Relaxed crystal structures

AlNbMoO7 (R3), relaxed in r2SCAN:
{"group": "R3", "cell": {"a": 5.627, "c": 21.034}, "sites": [["Nb", "3a", 0, 0, 0], ["Mo", "3a", 0, 0, 0.4317], ["Al", "3a", 0, 0, 0.6009], ["O", "3a", 0, 0, 0.5168], ["O", "9b", 0.1284, 0.3303, 0.0705], ["O", "9b", 0.3318, 0.2051, -0.0397]]}

GaNbMoO7 (R3), relaxed in r2SCAN:
{"group": "R3", "cell": {"a": 5.577, "c": 21.262}, "sites": [["Nb", "3a", 0, 0, 0], ["Mo", "3a", 0, 0, 0.4295], ["Ga", "3a", 0, 0, 0.6003], ["O", "3a", 0, 0, 0.5134], ["O", "9b", 0.1012, 0.3314, 0.0689], ["O", "9b", 0.3242, 0.2422, -0.0398]]}

GaNbMoO7 (R3m), relaxed in r2SCAN:
{"group": "R3m", "cell": {"a": 5.747, "c": 21.264}, "sites": [["Nb", "3a", 0, 0, 0], ["Mo", "3a", 0, 0, 0.4288], ["Ga", "3a", 0, 0, 0.5996], ["O", "3a", 0, 0, 0.5126], ["O", "9b", 0.1667, 0.3334, 0.0682], ["O", "9b", 0.3242, 0.1621, -0.0404]]}

FeNbMoO7 (R3), relaxed in r2SCAN:
{"group": "R3", "cell": {"a": 5.607, "c": 21.562}, "sites": [["Nb", "3a", 0, 0, 0], ["Mo", "3a", 0, 0, 0.4274], ["Fe", "3a", 0, 0, 0.5976], ["O", "3a", 0, 0, 0.5101], ["O", "9b", 0.1068, 0.331, 0.0674], ["O", "9b", 0.3231, 0.2384, -0.04]]}

AlNbWO7 (R3), relaxed in r2SCAN:
{"group": "R3", "cell": {"a": 5.647, "c": 21.054}, "sites": [["Nb", "3a", 0, 0, 0], ["W", "3a", 0, 0, 0.4318], ["Al", "3a", 0, 0, 0.6013], ["O", "3a", 0, 0, 0.5171], ["O", "9b", 0.1325, 0.329, 0.0703], ["O", "9b", 0.3317, 0.1988, -0.0397]]}

ScNbMoO7 (R3), relaxed in r2SCAN:
{"group": "R3", "cell": {"a": 5.681, "c": 22.215}, "sites": [["Sc", "3a", 0, 0, 0], ["Mo", "3a", 0, 0, 0.4193], ["Nb", "3a", 0, 0, 0.5903], ["O", "3a", 0, 0, 0.5018], ["O", "9b", 0.1034, 0.3409, 0.0603], ["O", "9b", 0.3352, 0.2518, -0.0485]]}

TaNbO5 (P-6m2), relaxed in PBE:
{"group": "P-6m2", "cell": {"a": 6.617, "c": 3.899}, "sites": [["Nb", "1c", "1/3", "2/3", 0], ["Ta", "1e", "2/3", "1/3", 0], ["O", "1d", "1/3", "2/3", 0.5], ["O", "1f", "2/3", "1/3", 0.5], ["O", "3j", 0.4999, 0.5001, 0]]}

FeNbMoO7 (P63), relaxed in r2SCAN:
{"group": "P6_3", "cell": {"a": 5.601, "c": 14.371}, "sites": [["Nb", "2a", 0, 0, 0], ["Mo", "2b", "1/3", "2/3", 0.1412], ["Fe", "2b", "1/3", "2/3", 0.3966], ["O", "2b", "1/3", "2/3", 0.2652], ["O", "6c", 0.1054, 0.331, 0.1013], ["O", "6c", 0.3231, 0.2402, -0.06]]}
